Relaxed point defects in GaIn4As5 (I-4)

Each is one defect in a periodic cell, named by the atoms that it adds and removes. Nearby atoms may have rearranged, and its site needn't be the most stable one. Unless it was free, the lattice is the bulk crystal's, which may come from another functional.

One As vacancy (As24Ga5In20, charge -3), relaxed in r2SCAN+rVV10:
49
Lattice="0 9.469 0 -9.469 0 0 -4.7345 4.7345 14.9929" pbc="T T T"
In -3.795 1.976 0.044
In -5.654 7.496 0.043
Ga -9.47 9.459 0.034
In -7.957 4.269 0.233
In -1.515 5.205 0.211
As -1.723 1.085 1.477
As -5.781 3.012 1.524
As -3.681 6.453 1.524
As -7.723 8.384 1.475
In -10.319 3.46 2.761
In -8.551 6.03 2.777
In -6.718 0.938 2.928
In -2.739 8.533 2.916
Ga -4.731 4.733 2.997
As -2.93 3.843 4.41
As -6.507 5.623 4.447
As -10.257 7.577 4.447
As -4.729 9.463 4.428
As -8.672 1.877 4.455
In -3.769 1.91 5.945
In -1.96 5.747 5.938
Ga -9.454 9.461 5.871
In -7.505 3.705 5.951
In -5.687 7.567 5.976
As -9.47 4.734 7.432
As -7.667 8.602 7.387
As -11.268 10.341 7.372
As -5.601 2.886 7.598
As -3.848 6.563 7.6
Ga -4.734 4.728 8.994
In -8.502 6.638 8.966
In -12.291 8.54 9.012
In -6.655 10.41 9.034
In -10.429 12.296 8.961
As -12.387 3.879 10.426
As -6.552 5.578 10.423
As -10.365 7.637 10.562
As -4.734 9.468 10.564
As -8.594 11.3 10.585
Ga -9.48 9.459 11.963
In -11.421 5.745 12.089
In -5.686 7.473 12.055
In -13.247 11.454 12.061
In -7.518 13.2 12.099
As -7.685 8.575 13.357
As -11.261 10.357 13.383
As -9.474 4.741 13.547
As -13.287 6.649 13.75
As -5.655 12.279 13.733

One As vacancy (As24Ga5In20, charge +1), relaxed in r2SCAN+rVV10:
49
Lattice="0 9.469 0 -9.469 0 0 -4.7345 4.7345 14.9929" pbc="T T T"
Ga -9.457 9.465 0.004
In -7.667 3.834 0.13
In -1.793 5.636 0.131
As -1.785 0.982 1.391
As -7.674 8.48 1.396
As -5.681 2.914 1.612
As -3.78 6.542 1.62
In -8.602 6.441 2.841
In -10.345 3.004 2.859
Ga -4.739 4.729 3.005
In -2.776 8.572 3.003
In -6.692 10.361 3.005
As -2.885 3.875 4.365
As -6.587 5.596 4.362
As -8.593 1.861 4.527
As -10.339 7.604 4.519
As -4.731 9.474 4.485
Ga -9.459 9.464 5.921
In -3.733 1.923 5.962
In -7.524 3.762 6.005
In -1.934 5.705 6.006
In -5.72 7.544 5.953
As -7.665 8.593 7.372
As -11.257 10.34 7.381
As -9.466 4.73 7.496
As -5.591 2.917 7.569
As -3.87 6.543 7.574
Ga -4.739 4.732 8.999
In -8.505 6.665 8.985
In -12.278 8.514 8.995
In -6.662 10.42 8.99
In -10.42 12.272 8.999
As -12.39 3.872 10.418
As -6.549 5.599 10.423
As -4.732 9.475 10.5
As -10.339 7.669 10.604
As -8.588 11.261 10.61
In -11.385 5.725 12.029
In -5.69 7.526 11.986
In -13.238 11.413 11.992
In -7.54 13.212 12.025
Ga -9.469 9.466 12.055
As -9.463 4.735 13.507
As -7.602 8.599 13.457
As -11.321 10.349 13.456
As -13.331 6.579 13.635
As -5.6 12.358 13.638
In -8.541 6.684 14.978
In -10.381 12.258 14.984

One As vacancy (As24Ga5In20, charge -1), relaxed in r2SCAN+rVV10:
49
Lattice="0 9.469 0 -9.469 0 0 -4.7345 4.7345 14.9929" pbc="T T T"
In -7.633 4.141 0.416
In -1.844 5.306 0.409
As -1.806 0.898 1.397
As -7.643 8.567 1.388
As -5.588 2.927 1.615
As -3.871 6.531 1.618
In -1.11 3.198 2.545
In -8.351 6.291 2.561
In -6.677 0.965 2.999
In -2.788 8.504 2.996
Ga -4.739 4.734 3.083
As -8.712 1.963 4.358
As -2.883 3.864 4.42
As -6.577 5.623 4.427
As -10.21 7.524 4.356
As -4.73 9.475 4.499
Ga -9.458 9.482 5.773
In -3.747 1.93 5.981
In -7.567 3.728 5.964
In -11.348 5.747 5.952
In -5.701 7.552 5.994
As -7.694 8.613 7.342
As -11.228 10.342 7.347
As -9.463 4.738 7.509
As -5.619 2.916 7.573
As -3.822 6.542 7.571
Ga -4.735 4.736 8.999
In -8.491 6.667 9
In -12.266 8.538 8.976
In -6.676 10.415 8.987
In -10.44 12.289 9.01
As -12.42 3.866 10.467
As -6.524 5.593 10.462
As -4.736 9.466 10.494
As -10.359 7.664 10.589
As -8.589 11.269 10.605
In -5.643 7.523 12.045
Ga -9.468 9.461 12.028
In -11.446 5.776 12.081
In -3.818 11.397 12.052
In -7.478 13.153 12.084
As -7.636 8.569 13.419
As -11.303 10.331 13.426
As -9.468 4.725 13.453
As -13.291 6.708 13.795
As -5.645 12.195 13.795
In -8.519 6.628 14.961
In -10.41 12.28 14.951
Ga -4.735 14.188 14.977

One As vacancy (As24Ga5In20, charge -2, atomic moments summing to 0.5 μB), relaxed in r2SCAN+rVV10:
49
Lattice="0 9.469 0 -9.469 0 0 -4.7345 4.7345 14.9929" pbc="T T T"
In -3.78 1.935 0.011
In -5.676 7.533 0
Ga -0.011 9.468 0.014
In -7.767 4.201 0.341
In -1.694 5.285 0.305
As -7.695 8.472 1.435
As -1.758 1.007 1.452
As -5.678 2.958 1.574
As -3.789 6.496 1.566
In -0.936 3.347 2.647
In -8.446 6.143 2.649
In -6.695 0.942 2.972
Ga -4.732 4.732 3.04
In -2.762 8.515 2.953
As -8.687 1.905 4.42
As -2.9 3.847 4.406
As -6.544 5.609 4.439
As -10.233 7.53 4.392
As -4.726 9.46 4.467
Ga -9.446 9.451 5.82
In -1.919 5.734 5.944
In -3.754 1.918 5.96
In -7.535 3.707 5.967
In -5.695 7.551 5.984
As -7.679 8.597 7.368
As -11.246 10.334 7.354
As -9.466 4.732 7.474
As -5.604 2.898 7.589
As -3.834 6.548 7.585
Ga -4.734 4.732 9
In -8.499 6.649 8.987
In -12.283 8.538 8.99
In -6.668 10.411 9.006
In -10.44 12.288 8.983
As -6.538 5.593 10.443
As -12.402 3.878 10.45
As -4.737 9.469 10.526
As -10.367 7.654 10.574
As -8.592 11.288 10.591
Ga -9.479 9.466 11.991
In -11.439 5.772 12.091
In -5.669 7.508 12.051
In -3.807 11.43 12.052
In -7.505 13.186 12.084
As -7.668 8.575 13.386
As -11.288 10.355 13.4
As -9.473 4.741 13.502
As -13.298 6.693 13.78
As -5.655 12.255 13.755

One As vacancy (As24Ga5In20, charge -4, atomic moments summing to 0.5 μB), relaxed in r2SCAN+rVV10:
49
Lattice="0 9.469 0 -9.469 0 0 -4.7345 4.7345 14.9929" pbc="T T T"
In -3.759 1.964 0.041
In -5.695 7.494 0.044
Ga -0.007 9.448 0.013
In -7.996 4.138 0.321
In -1.488 5.3 0.31
As -1.722 1.033 1.468
As -5.721 2.985 1.527
As -3.74 6.48 1.532
As -7.726 8.437 1.47
In -10.198 3.412 2.655
In -8.689 6.115 2.71
In -6.707 0.958 2.937
In -2.757 8.522 2.929
Ga -4.732 4.734 3.002
As -2.867 3.84 4.345
As -6.565 5.646 4.382
As -4.73 9.472 4.447
As -8.664 1.869 4.485
As -10.279 7.627 4.504
In -3.752 1.95 5.919
In -7.506 3.737 5.93
In -1.955 5.731 5.924
Ga -9.455 9.484 5.911
In -5.696 7.541 5.953
As -9.467 4.738 7.439
As -7.655 8.598 7.393
As -11.278 10.364 7.388
As -5.602 2.904 7.583
As -3.846 6.55 7.59
Ga -4.735 4.727 8.997
In -8.499 6.646 8.968
In -12.29 8.533 9.003
In -6.648 10.42 9.024
In -10.421 12.3 8.972
As -12.39 3.856 10.425
As -6.556 5.588 10.423
As -10.364 7.64 10.566
As -4.733 9.462 10.553
As -8.592 11.287 10.591
Ga -9.478 9.453 12
In -11.417 5.724 12.072
In -5.698 7.485 12.066
In -13.227 11.421 12.076
In -7.512 13.2 12.091
As -7.657 8.614 13.4
As -11.286 10.295 13.436
As -9.472 4.731 13.541
As -13.286 6.608 13.706
As -5.651 12.276 13.707

One Ga vacancy (As25Ga4In20, charge -3), relaxed in r2SCAN+rVV10:
49
Lattice="0 9.469 0 -9.469 0 0 -4.7345 4.7345 14.9929" pbc="T T T"
In -3.722 1.878 0.1
In -5.745 7.582 0.096
As -1.619 0.799 1.234
As -7.85 8.691 1.211
As -9.467 4.741 1.488
As -5.668 2.927 1.573
As -3.795 6.54 1.568
In -1.015 2.73 2.874
In -8.439 6.756 2.862
In -2.778 8.621 2.899
In -6.689 10.317 2.898
Ga -4.733 4.735 2.959
As -2.911 3.85 4.384
As -6.561 5.623 4.381
As -8.585 1.802 4.532
As -10.344 7.669 4.525
As -4.734 9.47 4.482
In -3.781 1.935 5.971
In -7.547 3.755 5.964
In -1.913 5.718 5.957
In -5.682 7.533 5.969
Ga -9.468 9.47 5.953
As -7.666 8.57 7.397
As -11.278 10.357 7.402
As -9.469 4.734 7.493
As -5.628 2.922 7.595
As -3.839 6.534 7.589
Ga -4.729 4.73 9.036
In -8.487 6.649 9.026
In -12.268 8.511 9.022
In -6.669 10.408 9.021
In -10.442 12.281 9.02
As -12.397 3.841 10.454
As -6.536 5.613 10.457
As -4.74 9.448 10.518
As -10.359 7.631 10.609
As -8.588 11.278 10.606
Ga -9.471 9.454 12.031
In -11.479 5.734 12.122
In -5.574 7.491 12.105
In -3.884 11.412 12.081
In -7.458 13.176 12.108
As -7.657 8.53 13.412
As -11.283 10.39 13.416
As -9.463 4.727 13.507
As -5.522 12.578 13.749
As -13.409 6.323 13.784
In -12.332 8.45 14.893
In -6.608 10.475 14.882

One Ga vacancy (As25Ga4In20, charge -2, atomic moments summing to 0.6 μB), relaxed in r2SCAN+rVV10:
49
Lattice="0 9.469 0 -9.469 0 0 -4.7345 4.7345 14.9929" pbc="T T T"
In -5.728 7.575 0.025
In -3.708 1.874 0.093
As -7.804 8.686 1.236
As -1.596 0.79 1.252
As -9.482 4.73 1.476
As -5.648 2.936 1.569
As -3.811 6.557 1.568
In -1.033 2.737 2.889
In -8.508 6.742 2.87
In -2.795 8.633 2.903
In -6.708 10.382 2.919
Ga -4.747 4.754 2.955
As -2.929 3.862 4.385
As -6.573 5.649 4.366
As -10.371 7.676 4.539
As -4.753 9.475 4.475
As -8.6 1.823 4.551
In -3.792 1.943 5.97
In -7.544 3.779 5.968
In -1.917 5.71 5.97
In -5.689 7.538 5.972
Ga -9.474 9.474 5.96
As -7.666 8.567 7.401
As -11.285 10.357 7.401
As -9.464 4.736 7.502
As -5.63 2.923 7.597
As -3.843 6.534 7.588
Ga -4.72 4.725 9.03
In -8.484 6.649 9.03
In -12.272 8.51 9.017
In -6.66 10.399 9.019
In -10.434 12.277 9.017
As -12.385 3.833 10.456
As -6.524 5.598 10.457
As -4.737 9.425 10.53
As -10.355 7.627 10.607
As -8.575 11.266 10.607
Ga -9.465 9.446 12.017
In -11.472 5.734 12.108
In -5.576 7.461 12.108
In -3.893 11.406 12.067
In -7.441 13.164 12.095
As -7.645 8.519 13.416
As -11.285 10.371 13.4
As -9.434 4.732 13.493
As -13.379 6.295 13.813
As -5.499 12.578 13.765
In -12.324 8.446 14.892
In -6.622 10.481 14.869

One In vacancy (As25Ga5In19, charge -3), loosely relaxed in r2SCAN+rVV10:
49
Lattice="0 9.469 0 -9.469 0 0 -4.7345 4.7345 14.9929" pbc="T T T"
In -3.882 1.986 0.078
In -1.824 5.615 0.094
As -9.157 4.588 1.25
As -1.817 0.913 1.382
As -5.892 3.117 1.365
As -7.663 8.582 1.389
As -3.836 6.529 1.578
In -6.622 1.071 2.851
In -10.361 2.915 2.87
Ga -4.771 4.653 2.916
In -8.57 6.568 2.862
In -2.807 8.524 2.961
As -2.907 3.844 4.359
As -6.552 5.637 4.372
As -8.574 1.812 4.54
As -4.761 9.495 4.454
As -10.347 7.649 4.557
In -3.754 1.927 5.956
In -7.537 3.779 5.958
In -1.939 5.692 5.973
In -5.692 7.542 5.958
Ga -9.459 9.481 5.963
As -7.656 8.584 7.403
As -11.275 10.357 7.412
As -9.465 4.74 7.495
As -5.623 2.911 7.577
As -3.849 6.539 7.595
Ga -4.738 4.711 9.022
In -8.514 6.673 9.022
In -12.273 8.509 9.04
In -6.658 10.417 9.035
In -10.428 12.292 9.022
As -6.537 5.634 10.431
As -12.401 3.835 10.454
As -4.737 9.465 10.539
As -10.358 7.647 10.63
As -8.597 11.265 10.618
In -7.548 13.246 12.036
In -11.505 5.732 12.116
In -5.612 7.492 12.108
Ga -9.557 9.506 12.109
In -13.126 11.334 12.109
As -7.657 8.575 13.409
As -9.494 4.727 13.521
As -11.396 10.071 13.638
As -5.618 12.367 13.586
As -13.227 6.767 13.806
Ga -4.709 4.792 14.9
In -10.475 12.172 14.92

One In vacancy (As25Ga5In19, charge -2, atomic moments summing to 0.6 μB), loosely relaxed in r2SCAN+rVV10:
49
Lattice="0 9.469 0 -9.469 0 0 -4.7345 4.7345 14.9929" pbc="T T T"
In -3.882 1.988 0.029
In -1.814 5.614 0.074
As -9.127 4.579 1.258
As -1.833 0.927 1.385
As -5.868 3.111 1.397
As -7.675 8.577 1.381
As -3.813 6.537 1.574
In -6.672 1.056 2.862
In -10.367 2.922 2.871
Ga -4.785 4.707 2.927
In -8.568 6.57 2.875
In -2.807 8.535 2.963
As -2.919 3.844 4.347
As -6.556 5.653 4.392
As -4.765 9.512 4.441
As -8.591 1.818 4.552
As -10.355 7.649 4.558
In -3.761 1.932 5.956
In -7.538 3.78 5.967
In -1.95 5.694 5.971
In -5.688 7.563 5.966
Ga -9.468 9.477 5.969
As -7.655 8.586 7.407
As -11.282 10.356 7.41
As -9.471 4.74 7.493
As -5.622 2.905 7.582
As -3.848 6.538 7.599
Ga -4.734 4.703 9.019
In -8.513 6.671 9.017
In -12.268 8.506 9.037
In -6.657 10.416 9.038
In -10.43 12.29 9.014
As -6.53 5.624 10.429
As -12.396 3.818 10.464
As -4.726 9.457 10.543
As -10.35 7.643 10.633
As -8.598 11.258 10.618
In -7.55 13.239 12.017
In -11.507 5.728 12.1
In -5.595 7.477 12.094
Ga -9.56 9.506 12.101
In -13.133 11.32 12.112
As -7.636 8.575 13.399
As -9.49 4.718 13.515
As -5.614 12.364 13.589
As -11.379 10.049 13.668
As -13.209 6.768 13.817
Ga -4.728 4.801 14.889
In -10.469 12.175 14.918

One interstitial As atom (As26Ga5In20, charge +1), relaxed in r2SCAN+rVV10:
51
Lattice="0 9.469 0 -9.469 0 0 -4.7345 4.7345 14.9929" pbc="T T T"
In -7.573 3.793 0
As -7.694 8.587 1.346
As -1.841 0.931 1.365
As -9.501 4.75 1.496
As -3.882 6.536 1.526
As -5.649 2.932 1.551
In -6.719 0.973 2.918
Ga -4.778 4.752 2.935
In -8.461 6.659 2.941
In -2.834 8.507 2.876
In -10.366 2.776 2.974
As -2.965 3.856 4.32
As -6.549 5.608 4.394
As -10.312 7.787 4.442
As -4.819 9.352 4.354
As -8.558 1.814 4.59
In -11.131 5.88 5.945
In -3.796 11.104 5.911
In -7.526 3.774 5.984
In -5.74 7.524 5.983
Ga -9.439 9.483 5.982
As -3.801 4.305 6.648
As -7.672 8.586 7.394
As -11.254 10.325 7.381
As -9.385 4.787 7.501
As -5.714 2.854 7.616
As -3.879 6.654 7.613
In -10.56 2.902 8.873
In -8.506 6.714 9.02
In -12.218 8.589 9.091
In -6.753 10.361 9.096
Ga -4.823 4.76 9.16
As -12.423 3.861 10.444
As -6.623 5.659 10.488
As -4.755 9.47 10.515
As -8.718 11.326 10.532
As -10.352 7.648 10.631
In -11.415 5.692 12.028
In -5.685 7.553 12.037
Ga -9.507 9.509 11.983
In -3.8 11.403 12.012
In -7.602 13.203 11.993
As -7.683 8.617 13.361
As -11.311 10.365 13.403
As -9.477 4.752 13.494
As -13.323 6.544 13.605
As -5.669 12.389 13.566
In -8.534 6.707 14.945
In -10.455 12.298 14.949
Ga -4.786 4.732 14.962
In -6.686 10.419 14.971

One interstitial As atom (As26Ga5In20, charge -1), loosely relaxed in r2SCAN+rVV10:
51
Lattice="0 9.469 0 -9.469 0 0 -4.7345 4.7345 14.9929" pbc="T T T"
In -3.832 1.952 0.001
In -7.553 3.784 0.027
In -5.721 7.563 0.072
As -1.794 0.992 1.335
As -7.762 8.626 1.367
As -9.458 4.778 1.52
As -5.623 2.979 1.627
As -3.795 6.534 1.551
In -2.59 8.566 2.913
In -6.685 1.008 2.971
In -0.997 2.872 3.003
Ga -4.785 4.832 3.037
In -8.459 6.694 3.025
As -5.009 8.517 3.623
As -2.929 3.964 4.385
As -6.598 5.583 4.514
As -8.683 1.799 4.563
As -10.308 7.674 4.622
As -5.581 10.163 5.546
In -7.513 3.654 6.019
In -11.364 5.722 6.027
Ga -9.433 9.465 6.04
In -3.597 2.123 6.102
In -5.683 7.532 6.126
As -9.453 4.712 7.506
As -7.747 8.502 7.525
As -11.21 10.38 7.455
As -5.594 3.021 7.709
As -3.801 6.551 7.65
In -12.309 8.576 9.016
In -6.696 10.445 8.971
In -10.438 12.319 9.037
Ga -4.799 4.823 9.106
In -8.652 6.648 9.085
As -12.425 3.876 10.441
As -6.621 5.681 10.474
As -4.777 9.509 10.506
As -8.606 11.289 10.609
As -10.456 7.685 10.665
In -5.707 7.579 12.005
Ga -9.51 9.499 12.025
In -3.796 11.416 12.01
In -7.59 13.254 12.017
In -11.444 5.699 12.051
As -7.69 8.577 13.388
As -11.308 10.39 13.441
As -9.512 4.74 13.528
As -13.354 6.565 13.605
As -5.681 12.378 13.566
Ga -4.798 4.722 14.936
In -6.661 10.376 14.973

One interstitial As atom (As26Ga5In20, charge -3), relaxed in r2SCAN+rVV10:
51
Lattice="0 9.469 0 -9.469 0 0 -4.7345 4.7345 14.9929" pbc="T T T"
In -3.814 1.913 0.017
In -7.564 3.765 0.033
As -1.85 0.751 1.268
As -3.903 6.315 1.419
As -7.677 8.528 1.447
As -9.538 4.607 1.545
As -5.691 2.836 1.626
In -2.745 8.205 2.74
In -1.23 2.623 2.966
Ga -4.838 4.686 3.013
In -8.504 6.536 3.016
In -6.656 10.337 3.182
As -4.386 9.391 4.23
As -3.048 3.832 4.416
As -8.819 1.83 4.486
As -6.529 5.637 4.478
As -10.378 7.56 4.516
In -5.681 7.772 5.924
Ga -9.529 9.424 5.91
In -1.954 5.651 5.996
In -7.308 3.668 6.118
As -6.348 10.657 6.068
In -3.945 2.107 6.223
As -11.315 10.409 7.345
As -9.472 4.596 7.42
As -7.839 8.393 7.444
As -3.797 6.735 7.57
As -5.45 3.425 8.078
In -6.624 10.528 8.755
In -8.611 6.493 8.969
In -12.213 8.62 9.002
In -10.442 12.252 8.987
Ga -4.555 5.175 9.276
As -4.772 9.525 10.417
As -12.273 3.966 10.495
As -6.584 5.758 10.524
As -8.533 11.266 10.531
As -10.349 7.655 10.6
In -3.785 11.439 11.897
In -5.698 7.655 12.018
Ga -9.455 9.494 11.962
In -7.505 13.233 11.965
In -11.303 5.742 12.105
As -7.695 8.572 13.411
As -11.334 10.331 13.351
As -9.425 4.68 13.533
As -13.317 6.553 13.575
As -5.595 12.363 13.559
In -6.595 10.359 14.949
In -10.49 12.232 14.975
Ga -14.159 14.18 14.961

One interstitial As atom (As26Ga5In20, charge +2, atomic moments summing to 0.6 μB), loosely relaxed in r2SCAN+rVV10:
51
Lattice="0 9.469 0 -9.469 0 0 -4.7345 4.7345 14.9929" pbc="T T T"
In -7.56 3.799 0.016
As -7.694 8.612 1.304
As -1.845 0.965 1.365
As -9.522 4.738 1.498
As -3.875 6.504 1.55
As -5.626 2.939 1.58
In -2.851 8.527 2.83
In -6.751 0.983 2.899
In -8.507 6.701 2.869
In -10.386 2.791 3.016
Ga -4.8 4.76 2.993
As -6.624 5.629 4.347
As -4.878 9.269 4.309
As -2.991 3.855 4.446
As -10.301 7.88 4.394
As -8.552 1.824 4.606
In -11.098 5.937 5.815
In -3.866 11.014 5.833
In -7.531 3.811 5.959
In -5.766 7.455 5.975
Ga -9.427 9.507 6.004
As -3.432 4.101 6.969
As -7.647 8.593 7.401
As -11.293 10.337 7.365
As -9.426 4.783 7.477
As -5.647 2.934 7.568
As -3.866 6.542 7.57
In -10.525 2.874 8.921
In -8.536 6.716 8.997
In -12.217 8.543 9.054
In -6.693 10.389 9.069
Ga -4.884 4.807 9.234
As -12.433 3.868 10.446
As -6.685 5.685 10.521
As -4.727 9.467 10.491
As -8.67 11.316 10.525
As -10.363 7.641 10.621
In -11.422 5.696 12.041
In -5.695 7.589 12.033
Ga -9.513 9.504 11.965
In -3.803 11.401 12.018
In -7.614 13.203 12.018
As -7.7 8.626 13.351
As -11.306 10.364 13.4
As -9.487 4.75 13.509
As -13.332 6.57 13.594
As -5.674 12.393 13.572
Ga -4.796 4.758 14.943
In -8.536 6.72 14.938
In -6.693 10.413 14.963
In -10.442 12.278 14.96

One interstitial Ga atom (As25Ga6In20, charge +1), relaxed in r2SCAN+rVV10:
51
Lattice="0 9.469 0 -9.469 0 0 -4.7345 4.7345 14.9929" pbc="T T T"
In -3.777 1.929 0.002
Ga 0.001 9.467 0
As -1.809 0.888 1.402
As -7.656 8.58 1.395
As -9.468 4.739 1.464
As -5.628 2.904 1.58
As -3.848 6.553 1.576
In -10.382 2.802 2.949
Ga -4.739 4.73 2.934
In -6.678 0.954 2.991
In -8.551 6.673 2.951
In -2.798 8.512 2.989
As -2.859 3.957 4.307
As -6.61 5.517 4.313
As -4.738 9.467 4.486
As -8.591 1.799 4.587
As -10.353 7.66 4.583
In -3.679 2.067 5.85
In -5.784 7.401 5.856
In -7.559 3.741 6.009
In -1.91 5.722 6.014
Ga -9.473 9.464 5.984
As -7.663 8.605 7.403
As -11.277 10.335 7.412
As -9.466 4.736 7.5
Ga -4.731 9.465 7.497
As -5.609 2.904 7.571
As -3.857 6.561 7.58
Ga -4.737 4.732 8.995
In -8.456 6.648 8.982
In -10.464 12.288 8.986
In -12.118 8.431 9.144
In -6.812 10.509 9.131
As -12.41 3.849 10.403
As -6.522 5.62 10.413
As -4.734 9.474 10.507
As -10.242 7.583 10.68
As -8.688 11.336 10.685
In -7.533 3.82 12.035
In -11.409 5.641 12.034
In -5.68 7.537 12.007
In -13.249 11.407 12.004
Ga -9.464 9.458 12.059
As -7.643 8.576 13.416
As -11.288 10.357 13.409
As -9.472 4.733 13.522
As -13.308 6.539 13.596
As -5.621 12.393 13.589
In -12.267 8.508 14.99
In -6.668 10.429 14.988
In -10.426 12.267 14.989

One interstitial In atom (As25Ga5In21, charge +3), relaxed in r2SCAN+rVV10:
51
Lattice="0 9.469 0 -9.469 0 0 -4.7345 4.7345 14.9929" pbc="T T T"
As -1.831 0.877 1.356
As -7.635 8.603 1.351
As -5.631 2.916 1.541
As -9.465 4.738 1.485
As -3.839 6.559 1.545
In -6.665 0.97 2.933
In -10.294 2.717 2.879
Ga -4.739 4.739 2.855
In -8.63 6.759 2.875
In -2.8 8.506 2.934
As -2.863 3.836 4.343
As -6.604 5.638 4.369
As -4.734 9.47 4.403
As -8.567 1.751 4.567
As -10.369 7.712 4.561
In -7.708 3.722 6.008
In -4.729 4.728 6
In -11.243 5.75 6.002
In -5.747 7.709 5.988
Ga -9.476 9.47 5.992
In -3.718 11.239 5.976
As -7.716 8.577 7.416
As -11.23 10.369 7.42
As -5.638 2.859 7.633
As -9.479 4.735 7.59
As -3.851 6.608 7.641
In -8.49 6.668 9.041
Ga -4.742 4.731 9.139
In -12.173 8.633 9.113
In -6.751 10.293 9.118
In -10.436 12.264 9.05
As -12.381 3.835 10.44
As -6.563 5.629 10.451
As -4.729 9.464 10.511
As -10.327 7.633 10.629
As -8.597 11.295 10.634
In -11.406 5.682 12.026
In -5.672 7.531 12.019
Ga -9.471 9.466 12.019
In -3.796 11.404 12.017
In -7.54 13.254 12.039
As -7.649 8.581 13.381
As -11.288 10.362 13.384
As -9.472 4.742 13.495
As -13.309 6.545 13.597
As -5.631 12.383 13.594
In -8.514 6.679 14.945
In -10.418 12.267 14.942
Ga -4.741 4.73 14.962
In -12.269 8.528 14.961
In -6.671 10.408 14.967

One interstitial In atom (As25Ga5In21, charge +1), relaxed in r2SCAN+rVV10:
51
Lattice="0 9.469 0 -9.469 0 0 -4.7345 4.7345 14.9929" pbc="T T T"
In -3.777 1.926 0.006
In -5.692 7.533 -0.001
Ga -9.468 9.468 0.001
As -1.805 0.89 1.398
As -7.66 8.578 1.392
As -9.468 4.739 1.454
As -5.63 2.901 1.571
As -3.846 6.554 1.564
In -10.366 2.799 2.938
Ga -4.738 4.729 2.908
In -8.565 6.675 2.941
In -6.681 0.954 2.978
In -2.794 8.509 2.976
As -2.837 3.992 4.268
As -6.629 5.48 4.275
As -4.737 9.467 4.457
As -8.587 1.794 4.583
As -10.357 7.663 4.58
In -3.654 2.107 5.807
In -5.811 7.361 5.812
In -7.563 3.736 6.008
In -1.905 5.722 6.014
Ga -9.474 9.463 5.981
As -7.68 8.599 7.405
As -11.258 10.343 7.413
As -9.463 4.736 7.497
In -4.734 9.466 7.503
As -5.615 2.918 7.569
As -3.852 6.545 7.577
Ga -4.738 4.732 8.995
In -8.447 6.639 8.983
In -10.472 12.3 8.986
In -12.076 8.411 9.184
In -6.86 10.534 9.173
As -12.417 3.848 10.408
As -6.515 5.622 10.42
As -4.737 9.475 10.539
As -10.207 7.563 10.714
As -8.728 11.358 10.722
In -7.532 3.834 12.047
In -11.411 5.63 12.044
In -5.682 7.533 12.023
In -13.247 11.41 12.018
Ga -9.463 9.458 12.081
As -7.643 8.574 13.428
As -11.288 10.358 13.418
As -9.473 4.733 13.531
As -13.306 6.537 13.601
As -5.621 12.398 13.592
In -12.267 8.51 14.988
In -6.665 10.43 14.983

One interstitial In atom (As25Ga5In21, charge +2, atomic moments summing to 0.6 μB), relaxed in r2SCAN+rVV10:
51
Lattice="0 9.469 0 -9.469 0 0 -4.7345 4.7345 14.9929" pbc="T T T"
In -7.536 3.77 0.003
Ga -0.002 9.463 -0.001
As -1.813 0.881 1.402
As -7.652 8.589 1.395
As -9.471 4.739 1.457
As -5.619 2.895 1.572
As -3.849 6.564 1.578
In -10.375 2.797 2.928
Ga -4.74 4.729 2.905
In -8.558 6.676 2.928
In -6.682 0.958 2.993
In -2.786 8.508 2.997
As -2.836 4.004 4.269
As -6.634 5.468 4.277
As -4.735 9.47 4.507
As -8.597 1.801 4.579
As -10.337 7.665 4.58
In -3.642 2.133 5.806
In -5.812 7.336 5.803
In -7.569 3.723 6.01
In -11.365 5.74 6.009
Ga -9.469 9.471 5.965
As -7.647 8.61 7.403
As -11.283 10.333 7.413
As -9.465 4.736 7.498
In -4.735 9.468 7.504
As -5.608 2.899 7.578
As -3.86 6.556 7.579
In -10.484 2.837 8.985
Ga -4.737 4.73 9.009
In -8.441 6.639 8.98
In -12.06 8.386 9.186
In -6.882 10.552 9.188
As -12.413 3.86 10.405
As -6.527 5.608 10.411
As -4.741 9.47 10.485
As -10.199 7.557 10.719
As -8.745 11.361 10.724
In -5.687 7.518 12
In -13.241 11.412 11.995
In -7.527 3.827 12.057
In -11.412 5.629 12.06
Ga -9.473 9.459 12.087
As -7.633 8.583 13.412
As -11.302 10.355 13.418
As -9.465 4.734 13.533
As -13.317 6.543 13.598
As -5.613 12.385 13.587
In -8.498 6.666 14.989
In -6.669 10.434 14.99
In -10.429 12.27 14.99

Ga in place of one As atom (As24Ga6In20, charge -1, atomic moments summing to 0.6 μB), loosely relaxed in r2SCAN+rVV10:
50
Lattice="0 9.469 0 -9.469 0 0 -4.7345 4.7345 14.9929" pbc="T T T"
In -5.686 7.516 0.145
Ga -0.04 9.48 0.067
As -1.901 0.909 1.386
Ga -7.707 8.629 1.377
As -9.481 4.664 1.504
As -5.622 3.001 1.591
As -3.757 6.526 1.619
In -6.606 0.942 2.888
In -8.441 6.651 2.864
In -0.959 2.749 2.996
Ga -4.694 4.757 3.022
In -2.775 8.521 3.028
As -2.895 3.836 4.42
As -6.534 5.624 4.406
As -4.72 9.496 4.501
As -8.53 1.785 4.56
As -10.288 7.638 4.556
In -3.759 1.931 6.01
In -7.523 3.773 5.973
In -1.913 5.712 5.984
In -5.68 7.552 5.974
Ga -9.448 9.463 5.967
As -7.648 8.583 7.402
As -11.255 10.342 7.399
As -9.454 4.739 7.483
As -5.622 2.924 7.587
As -3.841 6.545 7.586
Ga -4.741 4.74 8.994
In -8.51 6.674 8.992
In -12.27 8.512 9.004
In -6.664 10.432 8.999
In -10.422 12.279 8.973
As -12.392 3.842 10.385
As -6.554 5.626 10.404
As -4.725 9.496 10.493
As -10.367 7.64 10.603
As -8.595 11.276 10.578
In -11.416 5.667 12.023
In -5.685 7.558 11.971
Ga -9.481 9.477 12
In -13.242 11.421 12.017
In -7.562 13.246 12.003
As -7.664 8.577 13.38
As -11.272 10.38 13.424
As -9.501 4.696 13.524
As -13.358 6.53 13.571
As -5.645 12.409 13.58
In -8.577 6.687 14.971
In -12.292 8.496 14.967
In -6.621 10.401 14.979
